Relaxed structures from a DFT study of interstitial H near the interface of amorphous ZrO2 on amorphous SiO2

They can include metastable forms and reference structures, such as a clean host or a free molecule. Learned potentials proposed many of the starting structures, and made any amorphous part.

A periodic cell (HO150Si35Zr40, charge -1), relaxed in HSE06:
226
Lattice="11 0 0 0 11 0 0 0 24.5741" pbc="T T T"
O 7.027 3.71 0.065
Zr 8.045 7.377 0.149
Si 7.986 2.398 0.204
Zr 3.321 10.801 0.25
O 0.76 8.782 0.548
O 1.218 3.287 0.567
O 7.026 1.287 0.941
Zr 4.322 7.611 0.927
O 9.29 2.835 1.093
Zr 10.603 4.654 1.193
O 6.233 8.017 1.214
O 1.645 0.303 1.278
O 9.015 8.758 1.409
Zr 10.808 10.445 1.394
Zr 7.256 10.119 1.499
O 8.715 5.896 1.553
O 3.984 0.922 1.908
O 3.446 9.304 1.923
O 9 0.167 2.017
Zr 2.226 2.133 2.118
O 0.654 5.878 2.323
O 3.445 6.717 2.51
O 4.154 3.404 2.581
Zr 5.653 1.99 2.784
O 0.153 1.434 2.905
O 7.374 3.052 3.024
O 0.195 9.144 3.003
O 5.848 10.828 2.974
Zr 9.251 1.919 3.151
O 9.813 4.154 3.252
Zr 7.89 5.022 3.273
Zr 1.657 7.671 3.292
O 7.512 9.12 3.31
Zr 9.329 8.29 3.425
O 1.523 3.478 3.465
Zr 3.736 10.481 3.551
O 5.97 5.52 3.721
Zr 3.996 5.101 3.757
O 2.531 1.024 3.959
O 8.192 0.611 4.404
Zr 0.379 5.014 4.394
O 8.363 6.677 4.399
O 10.931 7.136 4.445
O 2.748 8.791 4.529
O 2.197 6.003 4.646
O 5.329 1.725 4.7
Zr 6.712 10.084 4.904
Zr 1.148 2.011 5.078
O 10.016 2.365 5.22
O 9.242 9.107 5.322
O 4.718 10.167 5.253
O 3.882 3.901 5.405
O 7.64 4.441 5.534
O 6.178 8.167 5.565
O 0.295 0.186 5.701
O 4.471 6.313 5.666
Zr 6.535 6.213 5.841
O 1.274 3.91 5.885
Zr 9.216 0.38 6.132
O 10.176 5.331 6.077
Zr 9.835 7.34 6.27
Zr 4.149 8.396 6.252
Zr 4.483 2.219 6.478
O 2.426 1.646 6.708
Zr 9.081 3.639 6.679
Zr 2.769 5.173 6.688
O 7.311 10.674 6.749
O 8.403 1.844 7.222
O 8.09 6.813 7.154
O 0.473 8.082 7.181
Zr 0.877 10.136 7.263
O 2.809 9.699 7.401
O 4.89 0.562 7.624
O 3.183 7.025 7.579
O 5.944 2.869 7.737
O 9.877 10.355 7.795
O 3.442 3.697 8.024
O 5.095 8.769 8.011
O 0.035 3.065 8.112
O 1.244 5.533 8.092
O 5.862 5.801 8.138
Zr 6.803 0.907 8.378
Zr 1.819 2.236 8.636
O 8.827 4.286 8.582
O 0.973 0.416 8.792
Zr 1.648 7.427 8.877
Zr 7.819 6.076 9.06
Zr 3.963 10.385 9.078
H 8.094 10.056 9.348
Zr 5.118 4.013 9.378
Zr 10.844 4.643 9.362
O 9.82 6.517 9.409
Zr 4.898 7.399 9.456
O 3.369 1.328 9.636
O 8.431 1.326 9.739
O 0.381 8.902 9.706
O 3.166 8.508 9.761
O 5.908 10.579 9.774
Zr 9.995 10.687 9.833
O 6.955 7.641 9.902
O 3.841 5.787 10.07
O 5.953 2.279 10.24
O 6.866 4.698 10.291
O 1.395 3.532 10.403
O 1.122 6.238 10.57
Zr 7.978 2.981 10.736
O 9.864 3.758 11.034
Zr 7.167 9.436 10.979
O 10.761 0.949 11.139
Zr 10.463 7.629 11.107
O 3.975 3.65 11.168
O 9.255 9.276 11.154
O 5.146 8.403 11.389
Zr 4.241 1.668 11.543
O 3.806 10.611 11.459
Zr 2.604 5.074 11.596
Zr 0.253 2.58 12.015
O 8.983 6.569 12.039
O 7.309 10.918 12.245
Si 4.216 9.334 12.346
O 2.369 1.885 12.493
O 7.897 2.434 12.605
O 0.515 7.606 12.756
O 5.464 1.591 13.079
O 7.299 8.202 13.099
Si 7.027 1.191 13.185
O 0.985 4.327 13.179
O 3.481 5.899 13.179
O 2.984 8.684 13.179
Si 8.414 7.045 13.446
O 5.239 9.752 13.57
O 0.304 1.841 13.893
Si 1.842 1.403 13.972
Si 6.206 8.661 14.247
O 1.991 10.836 14.159
O 7.716 5.878 14.32
Si 0.119 7.511 14.302
O 9.519 7.769 14.395
O 9.624 4.162 14.515
Si 4.338 6.061 14.528
O 5.382 7.313 14.533
Si 2.336 9.33 14.523
Si 0.23 4.527 14.632
O 7.489 0.864 14.704
O 5.067 4.628 14.772
O 0.434 6.09 14.97
O 2.76 2.137 15.066
O 0.998 8.62 15.064
Si 8.379 4.804 15.337
O 7.081 9.341 15.433
O 3.386 9.295 15.753
O 7.208 3.831 15.929
O 3.522 6.331 15.924
Si 7.659 10.811 15.89
O 0.667 3.797 16.01
Si 5.592 3.916 16.13
O 4.933 2.461 16.414
Si 3.392 1.992 16.537
O 9.181 10.864 16.472
O 9.027 5.558 16.612
O 3.156 0.509 17.094
O 0.301 1.371 17.062
O 6.763 0.243 17.159
Si 3.361 9.933 17.228
Si 0.888 2.886 17.31
O 5.051 4.803 17.393
Si 4.26 6.228 17.367
O 2.492 2.888 17.546
O 5.449 7.298 17.599
Si 9.995 0.611 17.661
O 4.754 9.763 17.961
Si 8.945 5.719 18.202
O 2.338 9.118 18.178
Si 6.164 10.362 18.349
O 9.141 1.763 18.447
O 3.178 6.564 18.522
O 7.693 6.564 18.646
O 0.172 3.4 18.678
O 10.249 6.493 18.733
O 7.05 9.057 18.715
Si 6.479 7.545 18.817
O 10.372 10.548 18.824
O 8.734 4.292 18.91
Si 2.608 7.917 19.241
Si 9.69 3.061 19.258
O 6.007 0.284 19.643
O 1.241 7.559 19.947
Si 10.701 7.201 20.104
O 5.856 7.206 20.271
Si 9.893 10.182 20.331
O 3.604 8.428 20.427
O 9.906 8.574 20.445
O 8.409 10.723 20.65
Si 7.01 0.485 20.873
O 9.651 2.859 20.877
O 7.2 2.067 21.022
O 10.501 6.163 21.335
Si 4.681 7.593 21.306
O 10.882 10.905 21.395
Si 8.343 2.847 21.844
O 3.915 6.293 21.887
O 7.785 4.318 22.189
O 6.283 10.929 22.19
O 5.364 8.489 22.489
Si 0.422 0.361 22.845
O 0.999 1.893 22.798
O 1.029 7.546 22.84
O 5.191 4.254 22.863
Si 10.668 6.614 22.886
O 2.589 4.13 22.979
Si 3.864 5.165 23.067
O 1.714 10.311 23.147
Si 6.116 9.727 23.224
O 8.535 2.071 23.266
Si 6.682 4.639 23.344
O 9.416 7.486 23.341
Si 1.977 2.82 23.726
O 6.794 6.167 23.759
Si 1.573 8.728 23.763
O 10.767 5.389 23.947
O 7.494 9.357 23.982
O 10.447 0.091 24.071
O 3.161 8.658 24.092
O 3.117 1.817 24.29
O 3.914 5.949 24.469
O 5.271 10.282 24.506

A periodic cell (HO150Si35Zr40, net moment 1 μB), relaxed in HSE06:
226
Lattice="11 0 0 0 11 0 0 0 24.5741" pbc="T T T"
O 7.019 3.656 0.086
Zr 8.013 7.37 0.116
Si 8.004 2.357 0.2
Zr 3.274 10.753 0.297
O 0.757 8.676 0.5
O 1.181 3.297 0.57
O 7.069 1.226 0.95
Zr 4.302 7.567 0.966
O 9.302 2.795 1.095
Zr 10.569 4.657 1.139
O 6.209 8.027 1.24
Zr 10.793 10.29 1.29
O 1.56 0.275 1.366
O 8.678 5.798 1.406
O 8.985 8.713 1.438
Zr 7.275 10.098 1.525
O 3.954 0.892 1.92
O 3.462 9.298 1.913
O 9.104 0.146 2.068
Zr 2.257 2.184 2.108
O 0.531 5.961 2.261
O 4.221 3.343 2.515
O 3.389 6.672 2.546
Zr 5.677 1.944 2.753
O 7.4 2.986 3.002
O 0.176 9.127 3.009
O 5.821 10.816 2.963
O 0.264 1.766 3.055
Zr 7.86 4.976 3.106
Zr 9.284 1.934 3.163
O 9.782 4.164 3.249
Zr 1.581 7.577 3.318
O 1.829 3.747 3.419
O 7.525 9.192 3.366
Zr 9.33 8.34 3.505
O 5.917 5.435 3.601
Zr 3.673 10.492 3.554
Zr 3.886 4.994 3.711
O 2.573 1.108 3.997
O 8.25 6.662 4.235
Zr 0.409 5.095 4.322
O 8.197 0.611 4.445
O 10.845 7.173 4.542
O 2.743 8.822 4.545
O 5.409 1.696 4.714
O 2.229 6.074 4.811
Zr 6.661 10.186 4.9
Zr 1.115 2.088 5.05
O 9.955 2.345 5.27
O 4.66 10.222 5.273
O 3.887 3.885 5.432
O 9.231 9.082 5.438
O 7.578 4.429 5.471
O 6.121 8.244 5.493
O 4.535 6.299 5.64
Zr 6.568 6.268 5.569
O 0.289 0.228 5.689
O 1.277 3.9 5.9
O 10.152 5.335 6.103
Zr 4.077 8.358 6.096
Zr 9.214 0.385 6.171
Zr 4.463 2.193 6.419
Zr 9.869 7.335 6.383
Zr 9.014 3.688 6.581
O 2.435 1.609 6.732
Zr 2.764 5.191 6.677
O 7.296 10.64 6.82
O 8.004 6.763 7.102
O 0.53 8.139 7.241
Zr 0.971 10.193 7.211
O 8.377 1.861 7.254
O 2.882 9.675 7.422
O 3.275 7.044 7.61
O 4.903 0.567 7.662
O 5.919 2.883 7.71
H 6.123 9.091 7.757
O 9.949 10.389 7.842
O 5.226 8.768 7.926
O 3.434 3.69 8.068
O 1.265 5.58 8.101
O 0.098 3.026 8.2
O 5.779 5.746 8.344
Zr 6.8 1.024 8.356
O 8.85 4.272 8.54
Zr 1.889 2.27 8.638
O 1.096 0.377 8.814
Zr 1.704 7.458 8.895
Zr 7.786 6.018 9.031
Zr 4.004 10.44 9.102
Zr 10.857 4.654 9.335
O 9.798 6.542 9.318
Zr 5.131 3.988 9.382
Zr 4.894 7.336 9.506
O 3.418 1.341 9.703
O 3.259 8.56 9.733
O 6.074 10.419 9.698
O 8.456 1.091 9.754
O 0.46 8.924 9.8
Zr 10.206 10.757 9.828
O 6.931 7.627 9.879
O 3.768 5.835 10.136
O 6.017 2.203 10.191
O 6.941 4.595 10.313
O 1.422 3.585 10.458
O 1.075 6.272 10.585
Zr 8.029 2.882 10.711
O 9.088 9.28 10.776
O 9.863 3.754 11.006
Zr 10.42 7.634 11.037
Zr 7.079 9.36 11.116
O 10.897 0.977 11.169
O 4.032 3.674 11.197
O 5.129 8.326 11.464
O 3.929 10.607 11.454
Zr 4.229 1.704 11.616
Zr 2.59 5.083 11.636
Zr 0.265 2.655 12.047
O 8.921 6.636 12.004
O 7.33 10.874 12.307
Si 4.206 9.314 12.379
O 2.388 1.921 12.537
O 7.974 2.379 12.583
O 0.388 7.728 12.732
O 5.521 1.616 13.084
O 7.258 8.201 13.137
Si 7.072 1.18 13.212
O 0.998 4.364 13.193
O 3.47 5.91 13.22
O 2.93 8.713 13.168
Si 8.375 7.028 13.446
O 5.219 9.737 13.605
O 0.302 1.901 13.914
Si 1.83 1.433 14.009
O 1.952 10.861 14.142
O 7.691 5.829 14.277
Si 0.06 7.559 14.29
Si 6.182 8.66 14.316
O 9.454 7.753 14.418
O 9.639 4.174 14.513
Si 2.284 9.357 14.523
Si 4.326 6.049 14.576
O 5.373 7.307 14.597
O 7.511 0.878 14.734
Si 0.236 4.566 14.653
O 5.055 4.612 14.796
O 0.43 6.139 14.928
O 2.764 2.138 15.099
O 0.937 8.665 15.055
Si 8.369 4.79 15.327
O 7.083 9.359 15.462
O 3.343 9.312 15.737
O 7.21 3.807 15.918
Si 7.697 10.821 15.919
O 0.694 3.861 16.031
O 3.51 6.309 15.969
Si 5.596 3.895 16.148
O 4.941 2.437 16.433
O 9.234 10.873 16.448
Si 3.396 1.986 16.574
O 9.001 5.574 16.585
O 0.322 1.416 17.039
O 3.126 0.506 17.124
O 6.843 0.253 17.21
Si 3.365 9.93 17.225
Si 0.907 2.924 17.324
O 5.07 4.785 17.414
Si 4.254 6.196 17.412
Si 10.032 0.631 17.646
O 2.509 2.912 17.565
O 5.421 7.287 17.65
O 4.798 9.781 17.87
Si 8.942 5.724 18.181
O 2.384 9.086 18.188
O 9.171 1.771 18.439
Si 6.182 10.358 18.36
O 3.164 6.511 18.563
O 7.689 6.559 18.64
O 0.187 3.421 18.691
O 10.252 6.505 18.686
O 7.036 9.041 18.753
O 10.414 10.557 18.793
O 8.743 4.294 18.883
Si 6.473 7.527 18.852
Si 9.701 3.072 19.257
Si 2.617 7.886 19.259
O 5.991 0.272 19.655
O 1.229 7.567 19.941
Si 10.686 7.208 20.067
O 5.871 7.166 20.309
Si 9.911 10.188 20.291
O 3.616 8.392 20.442
O 9.888 8.581 20.401
O 8.436 10.757 20.604
Si 7.024 0.489 20.86
O 9.65 2.876 20.875
O 7.202 2.073 21.012
O 10.455 6.165 21.288
Si 4.692 7.566 21.335
O 10.924 10.88 21.355
Si 8.343 2.845 21.843
O 3.925 6.274 21.932
O 7.778 4.306 22.22
O 6.331 10.923 22.186
O 5.373 8.487 22.498
Si 0.432 0.321 22.816
O 1.001 1.855 22.807
Si 10.652 6.59 22.842
O 1.022 7.516 22.776
O 5.178 4.208 22.894
O 2.583 4.096 22.989
Si 3.857 5.131 23.096
Si 6.097 9.744 23.227
O 1.722 10.272 23.161
O 8.544 2.052 23.258
O 9.409 7.465 23.336
Si 6.667 4.601 23.372
Si 1.947 2.805 23.744
Si 1.592 8.663 23.721
O 6.751 6.134 23.787
O 10.773 5.352 23.878
O 10.422 0.017 24.008
O 7.464 9.364 24.017
O 3.163 8.595 24.1
O 3.054 1.813 24.393
O 3.901 5.899 24.51
O 5.214 10.326 24.462

A periodic cell (HO300Si70Zr80, charge +1), relaxed in HSE06:
451
Lattice="11 11 0 -11 11 0 0 0 24.5741" pbc="T T T"
Zr -2.968 7.381 0.147
O -3.967 14.692 0.111
O 7.03 14.691 0.094
Zr -2.962 18.375 0.11
Zr 3.331 10.791 0.238
Si -3.008 13.374 0.209
Si 8.014 13.397 0.211
Zr -7.742 10.769 0.282
O 0.729 19.691 0.465
O 1.19 3.304 0.591
O 0.805 8.758 0.605
O 1.212 14.285 0.568
Zr -6.684 7.603 0.922
Zr 4.339 7.597 0.931
O -3.968 12.254 0.948
O 7.073 12.272 0.965
O -1.686 2.837 1.114
O -1.699 13.812 1.097
Zr -0.401 4.672 1.183
O 6.248 8.036 1.236
Zr -0.388 15.655 1.162
O -4.78 8.022 1.252
O -9.449 11.282 1.322
O 1.669 11.284 1.327
Zr -0.227 21.308 1.271
O -1.998 8.732 1.443
Zr -0.176 10.438 1.41
O -1.986 19.735 1.417
O -2.282 5.868 1.537
Zr -3.747 10.096 1.52
Zr 7.273 10.112 1.501
O -2.275 16.842 1.452
O -7.64 9.262 1.946
O 3.47 9.302 1.917
O -7.058 11.871 1.928
O 4.004 11.934 1.897
O -1.986 11.146 2.046
O 9.08 11.155 2.044
Zr -8.776 13.143 2.125
Zr 2.24 13.144 2.099
O 0.642 5.925 2.337
O 0.632 16.891 2.334
O 3.424 6.708 2.509
O -6.823 14.348 2.528
O 3.447 17.7 2.52
O 4.176 14.406 2.581
Zr -5.345 12.943 2.752
Zr 5.677 12.999 2.753
O 0.168 12.444 2.932
O 0.19 9.149 3.036
O -5.18 10.799 2.975
O 5.853 10.84 2.96
O -3.63 14.008 3
O 7.407 14.041 3.038
O 0.205 20.1 2.972
O 0.231 1.643 3.056
Zr -1.746 12.905 3.149
Zr -3.147 15.981 3.115
Zr -1.715 1.923 3.162
Zr -3.095 5.014 3.243
Zr 1.625 7.661 3.24
O -1.213 15.16 3.241
O -1.16 4.172 3.277
O 7.544 9.174 3.337
Zr 1.665 18.655 3.29
O -3.481 9.143 3.362
O 1.712 3.616 3.471
Zr -1.676 8.303 3.464
Zr 3.733 10.507 3.514
O 1.525 14.496 3.454
Zr -1.66 19.298 3.454
Zr -7.303 10.463 3.565
O -5.078 16.469 3.609
Zr 3.906 5.024 3.695
O -5.019 5.513 3.709
Zr 4.002 16.101 3.748
O -8.449 12.039 3.999
O 2.562 12.062 3.965
O -2.72 17.652 4.275
Zr 0.396 5.043 4.405
O -2.653 6.675 4.396
O -2.809 11.607 4.433
O 8.209 11.614 4.439
Zr 0.356 16.015 4.377
O -0.073 7.144 4.482
O 2.747 8.793 4.512
O -0.096 18.13 4.486
O -8.276 8.776 4.567
O 2.199 6.04 4.678
O -5.634 12.698 4.699
O 5.376 12.711 4.69
O 2.19 16.994 4.656
Zr -4.317 10.121 4.92
Zr 6.688 10.157 4.882
Zr 1.141 2.034 5.076
Zr 1.138 13.025 5.051
O 4.683 10.2 5.244
O -1.003 13.365 5.222
O -1.001 2.368 5.279
O -6.315 10.175 5.274
O 3.895 3.894 5.409
O -1.727 9.097 5.383
O 3.854 14.88 5.397
O -1.743 20.068 5.373
O -3.362 4.437 5.528
O 6.131 8.218 5.492
O -3.43 15.419 5.465
O 4.495 6.303 5.613
O -4.834 8.187 5.556
Zr -4.447 17.246 5.609
O -10.715 11.2 5.737
O 0.3 11.191 5.679
O 4.493 17.288 5.67
Zr -4.439 6.238 5.777
O 1.282 3.919 5.897
O 1.245 14.908 5.889
O -0.811 5.336 6.11
Zr 4.084 8.364 6.094
Zr -1.771 11.371 6.146
O -0.864 16.316 6.066
Zr -6.858 8.381 6.245
Zr 9.211 11.382 6.173
Zr -1.143 7.344 6.323
Zr -1.158 18.323 6.323
Zr -6.521 13.197 6.433
Zr 4.454 13.207 6.413
Zr -2.005 14.655 6.591
Zr -1.932 3.666 6.659
Zr 2.804 5.175 6.686
O -8.556 12.645 6.722
O 2.423 12.626 6.702
Zr 2.748 16.168 6.674
O 7.289 10.638 6.791
O -3.663 10.654 6.779
O -2.989 17.768 7.098
O -2.919 6.782 7.162
O 0.523 8.1 7.218
Zr 0.957 10.148 7.207
O -2.592 12.843 7.245
O 8.372 12.855 7.25
O 0.47 19.079 7.226
Zr -10.114 10.123 7.27
O -8.185 9.709 7.442
O 2.887 9.673 7.385
O 3.27 7.04 7.588
O -6.091 11.551 7.64
O 4.894 11.568 7.641
O 3.164 18.019 7.559
H 6.127 9.091 7.75
O -5.056 13.867 7.703
O 5.914 13.89 7.682
O -1.054 10.373 7.829
O 9.86 10.354 7.845
O 5.23 8.766 7.914
O 3.452 3.698 8.043
O -5.902 8.736 8.006
O 3.427 14.684 8.027
O 1.295 5.553 8.105
O 1.239 16.529 8.103
O 0.084 3.057 8.153
O -5.151 5.765 8.218
O 0.076 13.998 8.182
Zr -4.198 11.96 8.334
O -5.213 16.747 8.294
Zr 6.779 12.029 8.354
O -2.155 15.278 8.511
Zr 1.874 2.245 8.643
O -2.157 4.248 8.6
Zr 1.865 13.258 8.643
O -10.023 11.425 8.797
O 1.109 11.357 8.789
Zr 1.697 7.43 8.891
Zr 1.677 18.423 8.908
Zr -3.213 17.019 9.032
Zr -3.179 6.042 9.08
Zr -6.966 10.349 9.08
Zr 3.995 10.436 9.088
Zr -0.16 15.634 9.336
Zr -0.125 4.64 9.365
O -1.166 6.511 9.361
Zr -5.856 14.977 9.376
Zr 5.133 15.007 9.36
O -1.215 17.512 9.358
Zr 4.893 7.329 9.498
Zr -6.084 7.367 9.456
O 3.258 8.55 9.705
O -4.906 10.438 9.714
O 6.065 10.425 9.687
O -2.542 12.071 9.749
O 8.445 12.115 9.746
O -7.604 12.301 9.656
O 3.416 12.336 9.682
O 0.422 19.928 9.736
O -7.803 8.501 9.771
O 0.467 8.903 9.776
Zr -0.798 10.748 9.819
Zr 10.146 10.779 9.838
O -4.049 7.609 9.919
O 6.924 7.622 9.879
O 3.788 5.819 10.126
O 3.796 16.789 10.051
O -4.996 13.194 10.184
O 6.019 13.215 10.152
O -4.097 4.623 10.309
O -4.059 15.59 10.294
O 1.418 3.548 10.447
O 1.421 14.569 10.428
O 1.105 6.252 10.593
O 1.074 17.266 10.598
Zr -2.997 13.848 10.717
Zr 8.025 13.912 10.7
O -1.89 9.272 10.787
O 9.061 9.276 10.777
O -1.126 3.738 11.023
O -1.156 14.718 10.99
Zr -0.59 18.652 11.04
Zr -0.562 7.631 11.058
Zr -3.911 9.363 11.116
Zr 7.058 9.36 11.129
O -0.071 11.97 11.133
O -0.139 0.946 11.21
O -6.977 14.652 11.168
O 4.036 14.66 11.168
O -5.869 8.338 11.429
O -7.104 10.583 11.432
O 3.919 10.598 11.431
O 5.118 8.319 11.456
Zr 2.601 5.064 11.636
Zr -6.786 12.669 11.573
Zr 4.219 12.696 11.604
Zr 2.617 16.082 11.599
O -2.065 6.617 12.003
Zr 0.263 13.649 12.034
O -2.058 17.656 12.047
Zr 0.268 2.624 12.075
O -3.643 10.866 12.32
O 7.336 10.889 12.29
Si -6.798 9.3 12.364
Si 4.195 9.312 12.369
O -8.611 12.92 12.535
O 2.389 12.912 12.525
O -3.064 13.38 12.59
O 7.963 13.398 12.567
O 0.409 7.69 12.745
O 0.381 18.829 12.718
O -3.73 8.188 13.124
O -5.508 12.577 13.051
O 5.518 12.615 13.063
O 0.979 4.347 13.215
O 3.479 5.913 13.198
O 7.257 8.219 13.152
O -8.044 8.685 13.191
O 2.924 8.712 13.16
Si -3.954 12.165 13.215
Si 7.072 12.191 13.2
O 1.015 15.358 13.15
O 3.488 16.889 13.192
Si -2.621 7.01 13.444
Si -2.606 18.069 13.484
O -5.769 9.729 13.575
O 5.219 9.749 13.581
O 0.325 1.866 13.936
O 0.291 12.891 13.889
Si -9.137 12.425 14.021
Si 1.821 12.43 13.998
O 1.939 10.858 14.126
O -8.971 10.857 14.15
O -3.308 5.813 14.274
Si 0.064 7.539 14.305
Si -4.815 8.649 14.295
Si 6.173 8.683 14.324
O -3.283 16.887 14.342
Si 0.075 18.607 14.278
O -1.541 7.738 14.412
O -1.357 15.19 14.431
O -1.526 18.814 14.44
Si -8.669 9.35 14.546
Si 2.277 9.357 14.516
O -1.37 4.165 14.589
Si 4.321 6.066 14.564
O -5.62 7.291 14.555
O 5.355 7.334 14.606
Si 0.238 15.584 14.6
Si 4.333 17.035 14.559
Si 0.231 4.552 14.686
O -3.536 11.886 14.746
O 7.511 11.892 14.722
O -5.924 15.644 14.777
O 5.041 15.592 14.803
O 0.439 17.159 14.851
O 0.427 6.126 14.96
O 0.935 8.66 15.055
O -8.21 13.144 15.106
O 2.741 13.149 15.088
O 0.973 19.673 15.073
Si -2.591 15.787 15.317
Si -2.654 4.802 15.368
O -3.934 9.352 15.451
O 7.069 9.39 15.469
O 3.345 9.322 15.719
O -7.622 9.303 15.774
O 3.466 6.303 15.937
Si -3.372 10.825 15.932
Si 7.723 10.843 15.914
O -3.772 14.834 15.911
O 7.186 14.811 15.95
O 0.679 14.879 15.983
O 3.533 17.329 15.955
O 0.71 3.841 16.054
Si -5.384 14.942 16.138
Si 5.566 14.879 16.167
O 9.271 10.89 16.414
O -6.029 13.486 16.429
O -1.855 10.889 16.509
O 4.894 13.425 16.457
O -2.069 5.64 16.62
Si -7.56 13.002 16.575
Si 3.336 12.991 16.58
O -1.868 16.46 16.591
O 0.231 12.459 17.035
O 0.369 1.389 17.071
O -7.766 11.514 17.129
O 3.013 11.51 17.106
Si 3.353 9.95 17.205
O -4.295 11.24 17.183
O 6.923 11.286 17.235
Si 0.94 2.906 17.346
Si -7.63 9.93 17.26
Si 0.841 13.961 17.298
Si 4.173 6.203 17.399
O -5.92 15.85 17.388
O 5.03 15.769 17.426
Si 4.298 17.224 17.39
O 2.543 2.905 17.577
O -5.452 7.236 17.578
Si 10.053 11.619 17.644
O 2.441 13.922 17.56
O 5.23 7.387 17.705
Si -1.041 11.675 17.676
O 4.81 9.914 17.798
O -6.246 9.683 17.995
Si -2.041 5.743 18.223
O -8.68 9.145 18.204
O 2.421 9.062 18.173
Si -2.119 16.731 18.153
O -3.454 17.553 18.323
Si -4.852 10.337 18.379
Si 6.197 10.4 18.351
O -1.912 12.823 18.448
O 9.205 12.763 18.446
O 3.051 6.444 18.542
O 3.239 17.613 18.543
O 0.099 14.492 18.645
O 0.225 3.402 18.716
O -0.704 6.499 18.713
O 6.992 9.044 18.748
O -3.924 9.055 18.714
O -0.89 17.582 18.724
O -3.252 6.571 18.805
Si -4.491 7.541 18.842
Si 6.411 7.535 18.797
O 10.386 10.521 18.788
O -0.629 10.63 18.844
O -2.221 4.285 18.869
O -2.342 15.357 18.96
Si 2.621 7.86 19.246
Si -1.27 3.066 19.262
Si -1.366 14.123 19.259
Si 2.592 18.931 19.255
O -5.021 11.25 19.678
O 5.996 11.295 19.659
O 1.206 18.503 19.878
O 1.243 7.633 19.992
Si -0.294 7.231 20.089
Si -0.34 18.214 20.088
O 5.95 7.12 20.298
O -5.193 7.252 20.266
Si -1.118 10.204 20.331
Si 9.906 10.201 20.303
O 3.69 8.343 20.379
O -1.116 8.594 20.403
O -7.471 8.439 20.493
O -1.081 19.601 20.484
O 8.425 10.753 20.619
O -2.6 10.743 20.669
O -1.342 2.883 20.883
Si -4.009 11.486 20.896
Si 7.021 11.502 20.869
O -1.376 13.886 20.875
O -3.827 13.071 21.036
O 7.207 13.082 21.037
O -0.507 6.195 21.326
Si 4.748 7.535 21.303
Si -6.353 7.606 21.322
O 10.913 10.943 21.34
O -0.536 17.149 21.301
O -0.123 10.882 21.422
Si -2.677 13.848 21.849
Si -2.646 2.863 21.851
O 3.961 6.259 21.91
O 3.919 17.285 21.905
O -3.213 4.326 22.222
O -4.724 10.939 22.227
O 6.316 10.931 22.192
O -3.23 15.314 22.23
O -5.653 8.486 22.513
O 5.4 8.473 22.479
O 0.991 1.887 22.821
Si -10.58 11.356 22.806
O 0.993 12.879 22.808
Si -0.322 17.588 22.845
O 1.039 18.523 22.755
Si -0.344 6.624 22.878
O 1.022 7.547 22.867
Si 0.421 11.347 22.859
O -5.82 15.205 22.924
O 5.188 15.238 22.896
O 2.582 4.117 23.005
O 2.587 15.121 22.982
Si 3.866 5.141 23.093
O -9.294 10.298 23.139
Si 3.862 16.156 23.077
Si -4.919 9.733 23.247
Si 6.13 9.726 23.212
O 1.717 10.302 23.187
O -2.472 13.06 23.269
O 8.561 13.084 23.276
O -1.57 18.456 23.336
Si -4.323 4.626 23.373
O -1.594 7.495 23.35
Si -4.332 15.614 23.385
Si 1.969 13.816 23.722
Si 1.577 19.69 23.695
Si 1.953 2.82 23.754
O -4.226 6.152 23.808
Si 1.587 8.711 23.793
O -4.244 17.148 23.798
O -0.246 5.396 23.942
O -0.191 16.375 23.918
O -3.541 9.36 24.018
O 7.506 9.359 23.988
O 10.412 11.04 24
O -7.854 8.639 24.089
O 3.18 8.644 24.096
O -0.543 11.075 24.099
O 3.099 12.816 24.318
O -7.938 12.812 24.379
O 3.905 5.935 24.493
O -5.788 10.269 24.524
O 5.279 10.286 24.492
O 3.901 16.939 24.485
